Relaxed crystal structures

CsNa2AsO4 (I-42m), relaxed in r2SCAN+rVV10:
{"group": "I-42m", "cell": {"a": 5.849, "c": 7.684}, "sites": [["Cs", "2a", 0, 0, 0], ["Na", "4d", 0, 0.5, 0.25], ["As", "2b", 0, 0, 0.5], ["O", "8i", 0.1672, 0.1672, 0.3715]]}

CsNa2AsO4 (P21/m), relaxed in r2SCAN+rVV10:
{"group": "P2_1/m", "cell": {"a": 6.097, "b": 6.036, "c": 7.278, "beta": 88.36}, "sites": [["Cs", "2e", 0.2487, 0.75, 0.5106], ["Na", "2e", 0.7128, 0.75, 0.2111], ["Na", "2e", 0.2833, 0.75, 1.0018], ["As", "2e", 0.2944, 0.25, 0.2395], ["O", "2e", 0.0792, 0.25, 0.0972], ["O", "2e", 0.2196, 0.25, 0.4659], ["O", "4f", 0.4537, 0.0235, 0.1966]]}
